Relaxed point defects in ScCuW2O8 (C2/c)

Each is one defect in a periodic cell, named by the atoms that it adds and removes. Nearby atoms may have rearranged, and its site needn't be the most stable one. Unless it was free, the lattice is the bulk crystal's, which may come from another functional.

One O vacancy (Cu8O63Sc8W16, charge +2), loosely relaxed in r2SCAN:
95
Lattice="-0.1741 0 9.8983 9.4364 0 4.9493 0 11.5779 0" pbc="T T T"
W 1.975 0.664 1.04
Sc -0.002 3.921 1.228
O 3.579 8.024 1.963
O 3.326 11.089 2.114
O 3.406 5.214 2.157
O 1.285 0.656 2.783
O 1.339 6.424 2.787
O 1.2 3.67 2.921
O 1.095 9.426 2.978
W 2.419 4.758 3.697
W 7.005 4.762 3.698
Cu 4.702 7.635 3.685
Sc -0.043 7.665 3.718
W 2.234 10.599 3.724
Sc 4.832 1.892 3.887
O 3.566 3.548 4.391
O 8.299 9.35 4.4
O 3.494 9.533 4.432
O 8.238 3.67 4.454
O 3.297 0.699 4.616
O 3.373 6.354 4.644
O 8.085 6.393 4.626
O 8.108 0.595 4.675
O 1.312 5.142 5.249
O 6.023 5.193 5.247
O 1.246 11.02 5.254
O 6.042 10.962 5.275
O 1.159 7.879 5.415
O 5.823 7.971 5.419
O 5.903 2.136 5.521
O 1.039 2.246 5.461
Sc 4.721 9.625 6.139
W 2.185 1.071 6.16
Cu 4.669 3.93 6.207
Sc -0.09 3.969 6.211
W 2.38 6.797 6.185
W 6.971 6.796 6.176
Cu 9.289 9.55 6.206
W 7.162 1.005 6.251
O 8.303 2.203 6.945
O 8.215 7.888 6.927
O 3.534 7.974 6.923
O 3.43 2.088 6.971
O 3.289 10.891 7.047
O 8.047 5.148 7.101
O 3.318 5.177 7.136
O 8.06 10.995 7.141
O 1.221 0.581 7.729
O 1.252 6.393 7.722
O 5.987 6.369 7.714
O 5.999 0.643 7.779
O 1.095 3.667 7.923
O 1.004 9.339 7.854
O 5.823 9.481 7.916
O 5.769 3.586 7.979
W 2.173 10.522 8.486
Sc -0.153 7.609 8.636
Sc 4.63 1.91 8.691
Cu 9.366 1.927 8.685
W 2.337 4.746 8.685
W 6.946 4.768 8.66
Cu 4.625 7.651 8.665
W 7.044 10.558 8.698
O 8.179 3.698 9.429
O 8.23 9.39 9.388
O 3.319 9.526 9.44
O 3.472 3.578 9.48
O 7.99 0.611 9.615
O 3.184 0.655 9.637
O 3.26 6.375 9.595
O 8 6.441 9.576
O 1.2 5.153 10.21
O 5.954 5.232 10.194
O 0.935 10.868 10.15
O 5.94 10.947 10.239
O 0.957 2.154 10.405
O 1.024 7.881 10.354
O 5.699 8.014 10.396
O 5.726 2.1 10.451
Cu 4.63 3.978 11.143
W 2.267 6.825 11.134
W 6.867 6.838 11.12
Cu 9.294 9.695 11.117
W 7.028 1.05 11.165
Sc 4.562 9.705 11.15
O 8.179 2.242 11.859
O 8.115 7.911 11.87
O 7.951 5.181 12.063
O 7.966 11.028 12.08
O 5.907 0.664 12.725
O 5.891 6.377 12.663
O 5.649 3.589 12.866
O 5.731 9.509 12.853
Cu 9.229 1.947 13.605
W 6.982 10.563 13.62

One O vacancy (Cu8O63Sc8W16, charge +1, atomic moments summing to 0.8 μB), loosely relaxed in r2SCAN:
95
Lattice="-0.1741 0 9.8983 9.4364 0 4.9493 0 11.5779 0" pbc="T T T"
W 1.985 0.834 1.133
Sc -0.02 3.944 1.215
O 3.593 8.006 1.965
O 3.313 10.988 2.141
O 3.395 5.201 2.158
O 1.305 0.687 2.842
O 1.334 6.428 2.789
O 1.17 3.685 2.925
O 1.089 9.418 2.994
W 2.403 4.756 3.7
W 6.986 4.765 3.69
Cu 4.707 7.637 3.693
Sc -0.046 7.681 3.715
W 2.268 10.568 3.726
Sc 4.786 1.875 3.841
O 3.546 3.538 4.381
O 8.224 3.681 4.446
O 8.312 9.363 4.417
O 3.493 9.481 4.46
O 3.314 0.66 4.622
O 3.365 6.347 4.641
O 8.084 6.407 4.622
O 8.108 0.591 4.67
O 6.012 5.197 5.243
O 1.301 5.14 5.256
O 1.258 11.01 5.258
O 6.048 10.951 5.277
O 1.151 7.874 5.417
O 5.819 7.979 5.427
O 5.886 2.121 5.482
O 1.039 2.237 5.468
W 2.174 1.043 6.173
W 7.146 1.014 6.238
Sc -0.101 3.946 6.198
Cu 4.663 3.905 6.196
W 2.379 6.798 6.186
W 6.973 6.806 6.171
Cu 9.349 9.602 6.198
Sc 4.706 9.655 6.171
O 8.284 2.218 6.928
O 8.213 7.896 6.928
O 3.539 7.972 6.909
O 3.429 2.086 6.955
O 3.316 5.177 7.129
O 8.029 5.154 7.098
O 3.301 10.915 7.061
O 8.071 11.01 7.142
O 1.207 0.57 7.713
O 1.255 6.41 7.73
O 5.98 6.372 7.713
O 5.996 0.643 7.768
O 1.087 3.687 7.908
O 1.02 9.361 7.89
O 5.852 9.477 7.909
O 5.752 3.575 7.972
Sc -0.136 7.649 8.643
W 2.216 10.523 8.565
Sc 4.569 1.857 8.698
Cu 9.348 1.948 8.696
W 2.331 4.751 8.678
W 6.916 4.763 8.651
Cu 4.631 7.651 8.659
W 7.063 10.564 8.694
O 8.161 3.699 9.422
O 8.239 9.399 9.405
O 3.403 9.462 9.4
O 3.465 3.577 9.46
O 3.151 0.61 9.562
O 7.989 0.618 9.611
O 3.264 6.371 9.594
O 7.998 6.443 9.572
O 1.196 5.166 10.206
O 5.942 5.23 10.191
O 1.105 10.856 10.167
O 5.943 10.946 10.229
O 5.715 2.094 10.442
O 0.95 2.26 10.366
O 1.033 7.886 10.368
O 5.714 8.011 10.403
Cu 4.609 3.946 11.138
W 2.273 6.818 11.134
W 6.878 6.835 11.118
Sc 4.552 9.709 11.148
Cu 9.325 9.711 11.14
W 7.013 1.043 11.159
O 8.167 2.233 11.86
O 8.121 7.904 11.881
O 7.943 5.169 12.053
O 7.961 11.024 12.077
O 5.894 0.65 12.719
O 5.889 6.378 12.663
O 5.636 3.586 12.861
O 5.739 9.498 12.854
Cu 9.233 1.932 13.594
W 6.986 10.559 13.622

One Cu vacancy (Cu7O64Sc8W16, charge -1), loosely relaxed in r2SCAN:
95
Lattice="-0.1741 0 9.8983 9.4364 0 4.9493 0 11.5779 0" pbc="T T T"
W 2.275 1.016 1.222
Sc -0.02 3.903 1.236
O 3.523 2.094 1.988
O 3.608 7.987 1.967
O 3.354 10.932 2.141
O 3.396 5.188 2.182
O 1.302 0.579 2.773
O 1.329 6.415 2.792
O 1.155 3.687 2.959
O 1.155 9.315 3.059
Cu -0.061 1.862 3.702
Sc 4.697 1.887 3.709
W 2.394 4.765 3.723
W 7.001 4.764 3.695
Sc -0.06 7.699 3.667
Cu 4.697 7.67 3.708
W 2.245 10.543 3.693
O 3.551 3.586 4.445
O 8.244 9.315 4.364
O 8.24 3.688 4.46
O 3.506 9.51 4.483
O 8.094 0.579 4.646
O 3.324 0.657 4.63
O 8.066 6.416 4.627
O 3.331 6.373 4.652
O 6.001 5.189 5.236
O 1.261 11.002 5.242
O 1.276 5.143 5.277
O 6.044 10.932 5.279
O 5.874 2.094 5.431
O 1.036 2.203 5.448
O 1.099 7.869 5.436
O 5.786 7.987 5.45
W 2.201 1.028 6.17
W 7.118 1.017 6.199
Sc -0.106 3.898 6.184
Cu 4.653 3.907 6.185
W 2.339 6.815 6.204
W 6.94 6.807 6.174
Cu -0.107 9.708 6.185
Sc 4.655 9.707 6.207
O 3.427 2.116 6.941
O 8.269 2.208 6.912
O 3.499 7.996 6.916
O 8.158 7.842 6.959
O 8.018 5.13 7.09
O 3.296 5.199 7.122
O 3.268 10.955 7.102
O 8.031 11.041 7.153
O 1.207 0.59 7.713
O 5.97 0.651 7.738
O 5.947 6.352 7.714
O 1.237 6.428 7.761
O 5.756 3.583 7.928
O 1.071 3.687 7.903
O 0.983 9.378 7.92
O 5.84 9.479 7.913
W 6.913 4.762 8.649
Sc 4.61 1.878 8.658
W 2.309 4.762 8.669
Cu 4.61 7.658 8.658
W 2.13 10.556 8.657
W 7.096 10.558 8.656
O 3.465 3.583 9.39
O 8.151 3.688 9.414
O 8.239 9.378 9.398
O 3.385 9.479 9.407
O 8.015 0.59 9.603
O 3.251 0.651 9.579
O 3.274 6.352 9.603
O 7.984 6.43 9.557
O 1.203 5.129 10.226
O 5.926 5.201 10.195
O 1.194 11.04 10.163
O 5.957 10.954 10.214
O 5.795 2.114 10.376
O 0.951 2.207 10.403
O 1.063 7.842 10.358
O 5.721 7.996 10.4
W 7.02 1.028 11.148
Cu 4.569 3.906 11.131
W 2.28 6.806 11.144
W 6.881 6.813 11.115
Sc 4.57 9.707 11.115
O 8.185 2.203 11.867
O 8.122 7.868 11.883
O 7.945 5.143 12.04
O 7.962 11.002 12.075
O 5.898 0.657 12.688
O 5.889 6.373 12.666
O 5.718 9.509 12.836
O 5.67 3.585 12.873
Cu 9.282 1.862 13.611
Sc 9.281 7.698 13.649
W 6.979 10.542 13.625

One Sc vacancy (Cu8O64Sc7W16, charge -3), loosely relaxed in r2SCAN:
95
Lattice="-0.1741 0 9.8983 9.4364 0 4.9493 0 11.5779 0" pbc="T T T"
W 2.285 1.027 1.208
Cu -0.021 9.668 1.237
O 3.525 2.095 1.996
O 3.597 7.982 1.958
O 3.348 5.188 2.129
O 3.369 10.906 2.159
O 1.292 0.557 2.762
O 1.337 6.42 2.815
O 1.194 3.568 3.044
O 1.084 9.363 2.999
Cu -0.03 1.969 3.639
Sc 4.696 1.967 3.711
W 2.324 4.724 3.671
W 7.075 4.722 3.748
Cu 4.698 7.663 3.711
W 2.233 10.56 3.694
O 8.205 3.565 4.373
O 8.31 9.363 4.425
O 3.574 3.639 4.454
O 3.48 9.495 4.473
O 3.301 0.663 4.612
O 8.057 6.421 4.607
O 8.104 0.556 4.66
O 3.359 6.401 4.659
O 1.267 5.155 5.258
O 6.05 5.188 5.289
O 6.025 10.905 5.262
O 1.245 10.99 5.252
O 5.872 2.094 5.426
O 1.098 7.87 5.423
O 1.019 2.188 5.459
O 5.796 7.981 5.464
W 2.187 1.018 6.175
W 7.111 1.026 6.213
Sc -0.106 3.92 6.186
Cu 4.63 3.966 6.205
W 2.38 6.806 6.178
W 6.958 6.786 6.205
Cu -0.109 9.667 6.187
Sc 4.661 9.679 6.188
O 3.422 2.096 6.942
O 8.198 7.911 6.928
O 3.484 8.036 6.905
O 8.212 2.123 6.994
O 3.28 5.256 7.124
O 3.266 10.937 7.082
O 8.042 10.953 7.122
O 7.994 5.248 7.164
O 1.203 0.582 7.731
O 1.225 6.434 7.738
O 5.913 6.424 7.728
O 5.962 0.618 7.757
O 5.763 3.611 7.929
O 1.082 3.691 7.866
O 0.996 9.369 7.933
O 5.816 9.473 7.924
W 6.975 4.788 8.609
W 2.154 10.553 8.646
Sc 4.609 1.927 8.658
W 2.25 4.785 8.707
Sc -0.153 7.633 8.662
Sc 9.37 7.631 8.655
Cu 4.609 7.679 8.659
W 7.067 10.552 8.675
O 3.46 3.612 9.392
O 8.223 9.366 9.388
O 3.402 9.474 9.398
O 8.141 3.691 9.452
O 3.257 0.619 9.562
O 8.013 0.579 9.59
O 3.306 6.424 9.589
O 7.994 6.434 9.584
O 1.23 5.248 10.156
O 5.943 5.253 10.192
O 5.953 10.934 10.238
O 1.178 10.955 10.199
O 1.011 2.127 10.328
O 5.796 2.095 10.376
O 1.021 7.909 10.392
O 5.733 8.033 10.411
W 7.029 1.018 11.146
Cu 4.594 3.964 11.115
W 2.263 6.788 11.117
W 6.837 6.805 11.142
Sc 4.561 9.677 11.136
O 8.198 2.189 11.855
O 8.119 7.872 11.896
O 7.955 5.157 12.06
O 7.975 10.99 12.069
O 5.918 0.662 12.709
O 5.861 6.399 12.66
O 5.742 9.493 12.848
O 5.649 3.639 12.866
W 6.987 10.56 13.626
Cu 9.257 1.962 13.674

One W vacancy (Cu8O64Sc8W15, charge -6), loosely relaxed in r2SCAN:
95
Lattice="-0.1741 0 9.8983 9.4364 0 4.9493 0 11.5779 0" pbc="T T T"
Sc 0.197 3.599 1.169
O 3.598 7.989 1.959
O 3.394 5.254 2.217
O 3.47 10.845 2.232
O 1.315 6.425 2.83
O 1.175 0.479 2.933
O 1.183 3.655 3.044
O 1.083 9.319 2.987
Sc 4.557 1.924 3.499
W 2.168 10.716 3.528
Cu 0.022 1.827 3.701
W 2.423 4.752 3.735
W 7.049 4.834 3.73
Sc -0.034 7.716 3.721
Cu 4.607 7.818 3.745
O 8.256 9.381 4.433
O 3.578 3.638 4.544
O 3.413 9.47 4.498
O 3.293 0.638 4.6
O 8.049 0.574 4.642
O 8.253 3.829 4.553
O 8.081 6.543 4.621
O 3.344 6.387 4.669
O 1.276 5.139 5.286
O 6.003 5.274 5.273
O 5.994 10.946 5.261
O 1.275 10.963 5.306
O 5.855 2.122 5.431
O 1.037 2.154 5.513
O 1.075 7.833 5.462
O 5.808 8.022 5.482
Sc -0.099 3.828 6.127
Sc 4.505 9.719 6.097
W 2.204 0.889 6.189
W 7.041 1.031 6.186
Cu 4.649 3.878 6.231
W 2.359 6.794 6.222
W 6.964 6.827 6.169
Cu -0.009 9.716 6.209
Cu 9.342 9.658 6.226
O 8.228 2.157 6.932
O 3.508 7.976 6.923
O 3.436 2.022 6.962
O 8.193 7.912 6.974
O 3.252 10.899 7.043
O 3.288 5.237 7.141
O 8.017 5.172 7.101
O 8.019 10.961 7.114
O 1.187 0.522 7.739
O 5.951 6.409 7.745
O 5.981 0.637 7.767
O 1.054 3.788 7.801
O 1.237 6.456 7.792
O 5.759 3.604 7.904
O 1.052 9.383 7.911
O 5.808 9.474 7.906
Cu -0.149 1.807 8.64
W 6.93 4.784 8.593
Sc -0.07 7.848 8.604
Sc 4.501 1.835 8.736
W 2.25 4.764 8.704
Cu 4.584 7.699 8.668
W 7.05 10.536 8.652
W 2.171 10.67 8.861
O 3.477 3.609 9.274
O 3.322 0.452 9.408
O 8.137 3.683 9.395
O 3.378 9.368 9.439
O 8.207 9.362 9.411
O 8.05 0.539 9.604
O 3.264 6.376 9.628
O 7.979 6.425 9.563
O 0.902 2.354 10.096
O 5.909 5.186 10.208
O 1.035 10.77 10.197
O 5.965 10.935 10.223
O 5.898 2.082 10.309
O 1.216 5.186 10.264
O 0.999 7.869 10.404
O 5.726 8.001 10.413
W 7.057 0.994 11.141
Cu 4.655 3.899 11.078
W 6.854 6.791 11.118
Sc 4.522 9.726 11.093
W 2.25 6.811 11.162
O 8.219 2.159 11.927
O 3.62 2.486 11.852
O 8.101 7.852 11.889
O 7.951 5.132 12.025
O 7.975 10.954 12.073
O 5.916 0.618 12.654
O 5.866 6.406 12.671
O 5.729 9.463 12.836
O 5.794 3.582 13.003
W 6.935 10.571 13.61

One W vacancy (Cu8O64Sc8W15, charge -5, atomic moments summing to 1 μB), loosely relaxed in r2SCAN:
95
Lattice="-0.1741 0 9.8983 9.4364 0 4.9493 0 11.5779 0" pbc="T T T"
Sc 0.188 3.613 1.179
O 3.597 7.992 1.959
O 3.399 5.258 2.221
O 3.469 10.852 2.236
O 1.321 6.419 2.827
O 1.174 0.485 2.938
O 1.196 3.653 3.041
O 1.079 9.321 2.983
Sc 4.567 1.915 3.52
W 2.161 10.715 3.526
Cu 0.022 1.832 3.706
W 2.428 4.754 3.741
W 7.052 4.828 3.722
Sc -0.033 7.715 3.716
Cu 4.596 7.825 3.746
O 8.254 9.38 4.432
O 3.584 3.638 4.544
O 8.262 3.803 4.524
O 3.409 9.48 4.503
O 3.292 0.648 4.602
O 8.044 0.582 4.644
O 8.079 6.528 4.61
O 3.348 6.386 4.674
O 1.282 5.14 5.284
O 6.014 5.254 5.26
O 1.27 10.974 5.309
O 5.997 10.953 5.257
O 5.857 2.128 5.427
O 1.032 2.159 5.516
O 1.077 7.835 5.461
O 5.804 8.018 5.475
Sc -0.094 3.839 6.126
Sc 4.501 9.725 6.102
W 2.2 0.893 6.188
W 7.041 1.035 6.192
Cu 4.654 3.874 6.23
W 2.358 6.802 6.223
W 6.962 6.83 6.16
Cu -0.012 9.72 6.205
Cu 9.34 9.655 6.224
O 8.221 2.164 6.935
O 3.509 7.976 6.928
O 3.43 2.032 6.961
O 8.192 7.906 6.965
O 3.241 10.91 7.045
O 8.021 5.163 7.095
O 8.018 10.966 7.113
O 3.294 5.228 7.151
O 5.954 6.4 7.735
O 1.186 0.544 7.754
O 5.977 0.634 7.763
O 1.065 3.774 7.816
O 1.244 6.446 7.793
O 5.751 3.608 7.914
O 1.045 9.389 7.906
O 5.81 9.472 7.906
W 6.938 4.78 8.584
Sc -0.069 7.846 8.6
W 7.053 10.529 8.649
Cu -0.14 1.813 8.658
Sc 4.496 1.819 8.725
W 2.267 4.762 8.7
Cu 4.589 7.694 8.666
W 2.167 10.663 8.865
O 3.486 3.608 9.319
O 3.32 0.451 9.416
O 8.139 3.679 9.392
O 3.375 9.366 9.436
O 8.21 9.363 9.413
O 8.042 0.548 9.604
O 3.268 6.37 9.628
O 7.968 6.419 9.559
O 0.879 2.328 10.118
O 5.91 5.175 10.211
O 1.031 10.768 10.199
O 5.971 10.94 10.225
O 5.901 2.088 10.311
O 1.226 5.173 10.254
O 0.999 7.864 10.399
O 5.723 7.998 10.411
W 7.055 0.992 11.136
Cu 4.636 3.897 11.102
W 6.856 6.797 11.117
Sc 4.515 9.733 11.088
W 2.252 6.817 11.161
O 8.217 2.16 11.923
O 3.632 2.499 11.858
O 8.099 7.855 11.885
O 7.957 5.134 12.026
O 7.975 10.967 12.076
O 5.914 0.624 12.649
O 5.867 6.396 12.665
O 5.729 9.463 12.829
O 5.787 3.588 12.96
W 6.93 10.562 13.61

One interstitial O atom (Cu8O65Sc8W16, charge -2), loosely relaxed in r2SCAN:
97
Lattice="-0.1741 0 9.8983 9.4364 0 4.9493 0 11.5779 0" pbc="T T T"
Sc -0.011 3.855 1.23
Cu -0.003 9.777 1.224
W 2.448 1.089 1.293
O 3.599 8.024 1.925
O 3.368 5.207 2.165
O 3.426 11.02 2.168
O 1.198 0.337 2.713
O 2.694 2.125 2.792
O 1.337 6.467 2.798
O 1.018 3.847 3.014
O 1.095 9.279 2.975
Sc 4.581 1.897 3.434
Cu 0.048 1.762 3.641
W 2.396 4.778 3.727
W 6.998 4.765 3.676
Cu 4.679 7.714 3.676
W 2.173 10.547 3.688
O 3.502 9.447 4.382
O 8.292 9.373 4.443
O 3.581 3.683 4.53
O 8.225 3.707 4.463
O 8.09 0.585 4.642
O 3.313 6.412 4.62
O 8.055 6.433 4.593
O 3.369 0.551 4.69
O 6.003 5.212 5.222
O 1.263 10.926 5.249
O 6.034 10.948 5.245
O 5.824 2.076 5.332
O 1.276 5.181 5.289
O 1.126 2.175 5.443
O 1.069 7.902 5.436
O 5.793 8.001 5.431
W 6.932 6.81 6.149
Sc 4.613 9.723 6.105
W 2.296 1.003 6.201
W 7.027 1.051 6.168
Sc -0.072 3.862 6.152
Cu 4.653 3.887 6.217
W 2.34 6.837 6.176
Cu -0.087 9.647 6.166
O 8.238 2.199 6.879
O 8.184 7.866 6.915
O 3.5 8.016 6.879
O 3.475 2.052 7.042
O 8.01 5.145 7.069
O 3.285 5.262 7.101
O 3.252 10.882 7.088
O 8.021 10.974 7.074
O 1.205 0.526 7.683
O 5.997 0.67 7.749
O 5.95 6.383 7.701
O 1.219 6.461 7.744
O 5.752 3.593 7.901
O 1.068 3.72 7.896
O 0.965 9.35 7.946
O 5.801 9.495 7.864
W 2.278 4.829 8.647
W 6.911 4.763 8.62
Cu 4.6 7.709 8.634
Sc 9.357 7.668 8.638
W 7.068 10.55 8.618
Cu -0.038 1.812 8.722
W 2.134 10.541 8.679
Sc 4.611 1.888 8.955
O 3.482 3.683 9.296
O 8.184 9.331 9.348
O 8.166 3.739 9.405
O 3.393 9.443 9.416
O 3.153 0.544 9.453
O 8.155 0.468 9.574
O 3.244 6.415 9.591
O 7.96 6.438 9.552
O 6.24 2.173 10.213
O 1.177 5.171 10.221
O 5.904 5.221 10.171
O 1.177 11.004 10.209
O 5.966 10.998 10.178
O 1.03 2.2 10.421
O 1.006 7.903 10.379
O 5.718 8.023 10.396
W 7.202 0.998 11.121
O 4.043 1.928 11.064
Cu 4.552 3.991 11.096
W 2.252 6.842 11.142
W 6.85 6.813 11.101
Sc 4.583 9.757 11.111
O 8.346 2.147 11.913
O 8.097 7.865 11.882
O 7.934 5.122 12.017
O 8.047 10.928 12.061
O 6.003 0.671 12.616
O 5.862 6.378 12.647
O 5.762 9.52 12.816
O 5.66 3.594 12.856
Sc 9.264 7.696 13.607
W 7.008 10.584 13.6

One interstitial Cu atom (Cu9O64Sc8W16, charge +1), loosely relaxed in r2SCAN:
97
Lattice="-0.1741 0 9.8983 9.4364 0 4.9493 0 11.5779 0" pbc="T T T"
Cu 0.006 9.706 1.233
W 2.337 0.983 1.274
Sc 0.031 3.962 1.291
O 3.582 2.058 2.018
O 3.614 7.985 1.985
O 3.413 5.193 2.192
O 3.385 10.919 2.173
O 1.322 0.563 2.796
O 1.338 6.414 2.808
O 1.194 3.69 3.005
O 1.103 9.355 2.977
Cu -0.036 1.861 3.73
Sc 4.732 1.864 3.742
W 2.45 4.758 3.747
W 6.943 4.863 3.712
Sc -0.037 7.667 3.724
Cu 4.698 7.686 3.735
W 2.257 10.518 3.716
O 3.586 3.567 4.477
O 8.259 3.857 4.535
O 8.332 9.331 4.455
O 3.5 9.454 4.478
O 3.336 0.618 4.641
O 3.372 6.379 4.644
O 8.144 0.457 4.712
O 8.063 6.471 4.653
O 1.325 5.169 5.289
O 5.989 5.24 5.275
O 6.06 10.913 5.278
O 1.27 10.965 5.256
O 1.145 7.911 5.431
O 5.912 2.074 5.456
O 1.047 2.183 5.464
O 5.819 8.002 5.481
W 2.211 0.997 6.155
W 7.151 1.001 6.248
Cu 4.687 3.907 6.2
Sc -0.101 3.959 6.166
W 2.383 6.84 6.19
W 6.978 6.84 6.214
Cu -0.091 9.703 6.223
Sc 4.683 9.693 6.2
O 8.315 2.185 6.943
O 3.542 8.003 6.92
O 3.447 2.072 6.951
O 8.214 7.913 6.973
O 3.377 5.242 7.126
O 8.04 5.172 7.115
O 3.303 10.913 7.125
O 8.089 10.969 7.147
O 1.217 0.456 7.691
O 6.027 0.616 7.764
O 5.989 6.382 7.761
O 1.299 6.469 7.753
O 5.779 3.567 7.927
O 1.111 3.855 7.869
O 1.03 9.33 7.949
O 5.862 9.454 7.924
Cu 1.075 2.104 8.562
Sc 4.634 1.864 8.66
W 6.913 4.76 8.656
W 2.427 4.867 8.69
Sc -0.125 7.648 8.675
Cu 4.653 7.698 8.672
W 2.201 10.487 8.667
W 7.103 10.517 8.688
O 3.511 3.601 9.396
O 8.171 3.698 9.402
O 3.442 9.42 9.433
O 8.258 9.355 9.423
O 3.259 0.612 9.583
O 8.037 0.563 9.611
O 3.309 6.401 9.616
O 8.022 6.42 9.594
O 1.241 5.173 10.233
O 5.949 5.194 10.213
O 5.976 10.917 10.231
O 1.217 10.974 10.208
O 5.778 2.056 10.387
O 1.055 7.891 10.399
O 5.75 7.987 10.422
O 1.042 2.252 10.513
W 7.025 0.985 11.132
W 6.916 6.813 11.123
Cu 4.591 3.882 11.154
W 2.272 6.814 11.18
Sc 4.595 9.677 11.153
O 8.143 2.255 11.791
O 8.132 7.892 11.905
O 7.953 5.175 12.068
O 7.969 10.977 12.096
O 5.929 0.609 12.719
O 5.882 6.395 12.689
O 5.688 3.595 12.909
O 5.747 9.415 12.87
W 6.983 10.486 13.635
Cu 8.136 2.097 13.744

One interstitial Sc atom (Cu8O64Sc9W16, charge +3), loosely relaxed in r2SCAN:
97
Lattice="-0.1741 0 9.8983 9.4364 0 4.9493 0 11.5779 0" pbc="T T T"
W 2.298 0.958 1.226
Sc -0.017 3.804 1.199
Cu -0.01 9.648 1.214
O 3.574 2.104 1.949
O 3.332 5.038 2.124
O 3.38 10.908 2.156
O 1.325 0.542 2.768
O 1.323 6.313 2.763
O 1.095 3.546 2.954
O 1.122 9.309 2.964
Cu 4.3 6.606 3.079
W 7.042 4.712 3.707
Sc -0.027 7.633 3.716
W 2.255 10.502 3.7
Sc 4.696 1.77 3.751
W 2.265 4.638 3.761
Cu 5.219 8.508 3.946
O 3.501 3.511 4.405
O 8.247 3.599 4.432
O 8.298 9.345 4.385
O 3.513 9.476 4.511
O 3.298 0.592 4.633
O 8.127 0.567 4.591
O 8.051 6.368 4.589
O 3.28 6.252 4.667
O 6.017 5.15 5.215
O 6.043 10.921 5.182
O 1.247 10.957 5.227
O 1.211 5.076 5.255
O 5.891 2.08 5.417
O 0.999 2.158 5.43
O 1.127 7.837 5.435
O 5.857 7.998 5.623
W 7.116 0.968 6.149
Cu 4.641 3.855 6.142
Cu -0.107 9.703 6.147
W 2.155 0.992 6.159
W 6.994 6.739 6.201
W 2.371 6.789 6.211
Sc 4.668 9.769 6.301
O 3.402 2.089 6.892
O 8.274 2.127 6.886
O 8.25 7.786 6.95
O 3.522 7.965 6.907
O 8.028 5.044 7.057
O 3.272 5.124 7.093
O 8.067 10.927 7.072
O 3.244 10.958 7.118
O 5.975 0.526 7.653
O 1.181 0.562 7.719
O 5.978 6.276 7.719
O 1.242 6.361 7.738
O 5.743 3.483 7.902
O 1.034 3.603 7.881
O 0.945 9.345 7.883
O 5.856 9.41 7.951
Sc 4.58 1.714 8.55
Cu -0.144 1.848 8.623
Cu 9.366 1.814 8.627
W 2.264 4.69 8.605
W 6.918 4.652 8.573
Cu 4.611 7.567 8.634
W 2.091 10.512 8.63
W 7.116 10.506 8.64
O 3.439 3.488 9.346
O 3.335 9.404 9.326
O 8.134 3.597 9.373
O 8.263 9.333 9.385
O 7.99 0.585 9.53
O 7.99 6.332 9.526
O 3.236 0.549 9.588
O 3.235 6.258 9.587
O 1.147 5.084 10.16
O 5.92 5.094 10.17
O 1.154 10.958 10.204
O 5.955 10.953 10.155
O 5.71 2.123 10.34
O 0.951 7.839 10.32
O 0.99 2.14 10.391
O 5.702 7.904 10.357
W 6.914 6.768 11.037
Sc 4.533 9.686 10.993
W 7.002 0.997 11.084
Sc 4.559 3.798 11.081
Sc 9.274 3.831 11.115
W 2.155 6.742 11.057
O 3.336 7.961 11.714
O 8.121 2.19 11.819
O 8.097 7.866 11.821
O 7.959 5.114 12.047
O 8.023 11.05 12.004
O 5.916 0.648 12.638
O 5.935 6.28 12.6
O 5.861 9.583 12.573
O 5.653 3.547 12.856
Sc 9.243 7.623 13.534
W 7.053 10.592 13.555

One interstitial W atom (Cu8O64Sc8W17, charge +6), loosely relaxed in r2SCAN:
97
Lattice="-0.1741 0 9.8983 9.4364 0 4.9493 0 11.5779 0" pbc="T T T"
W 2.304 1.019 1.239
Sc 0.007 3.734 1.247
W 1.997 6.804 1.273
O 3.538 2.099 2.01
O 3.413 5.243 2.23
O 3.386 10.949 2.166
O 1.324 0.58 2.773
O 1.208 3.76 2.94
O 1.202 6.459 2.865
O 1.127 9.413 2.927
Cu -0.062 1.779 3.707
Sc 4.71 1.805 3.734
Sc -0.065 7.94 3.714
W 2.286 10.564 3.723
W 7.001 4.747 3.799
Cu 4.729 7.728 3.798
W 2.367 4.742 3.891
O 3.504 9.431 4.433
O 8.283 9.392 4.435
O 3.546 3.558 4.468
O 8.25 3.674 4.456
O 8.094 0.576 4.643
O 3.302 6.386 4.642
O 8.01 6.466 4.559
O 3.327 0.6 4.658
O 6.023 10.986 5.234
O 5.985 5.186 5.264
O 1.277 10.978 5.254
O 5.905 2.14 5.433
O 1.013 2.17 5.401
O 1.283 5.091 5.37
O 1.102 7.88 5.443
O 5.804 8.042 5.495
W 2.191 1.023 6.195
W 7.118 1.023 6.17
Cu 4.65 3.844 6.186
W 2.346 6.866 6.22
W 6.96 6.866 6.158
Cu -0.083 9.828 6.195
Sc 4.65 9.794 6.185
Cu 9.398 9.834 6.169
O 3.404 2.146 6.928
O 8.2 7.883 6.935
O 3.501 8.046 6.876
O 8.292 2.17 6.967
O 8.026 5.091 7.006
O 3.326 5.19 7.117
O 3.287 10.993 7.136
O 8.04 10.977 7.111
O 1.212 0.579 7.724
O 5.985 0.597 7.708
O 6.001 6.388 7.738
O 1.299 6.466 7.82
O 5.763 3.557 7.904
O 1.064 3.681 7.918
O 1.019 9.394 7.927
O 5.81 9.434 7.928
W 6.942 4.744 8.478
Sc 4.595 1.796 8.622
W 2.318 4.745 8.587
Cu 4.596 7.748 8.571
W 7.028 10.564 8.639
Cu -0.15 1.776 8.656
Sc -0.153 7.777 8.656
W 2.189 10.547 8.673
O 3.467 3.623 9.405
O 8.091 3.763 9.442
O 3.405 9.417 9.416
O 8.187 9.416 9.447
O 8.091 6.458 9.509
O 3.251 0.601 9.603
O 7.991 0.579 9.593
O 3.335 6.378 9.648
O 5.872 5.231 10.155
O 1.205 5.255 10.247
O 5.927 10.939 10.199
O 1.197 11.002 10.2
O 5.768 2.07 10.353
O 0.988 2.192 10.361
O 0.886 8.084 10.422
O 5.731 7.753 10.553
W 7.018 1.003 11.132
Cu 4.647 3.626 11.107
Sc 9.307 3.738 11.128
W 4.557 6.192 11.149
W 7.297 6.804 11.101
Sc 4.564 9.766 11.13
O 3.379 7.764 11.709
O 8.229 8.088 11.847
O 8.146 2.192 11.902
O 7.92 5.258 12.027
O 7.939 10.998 12.064
O 5.786 6.385 12.64
O 5.883 0.6 12.665
O 5.725 9.415 12.846
O 5.684 3.625 12.87
W 6.937 10.544 13.593
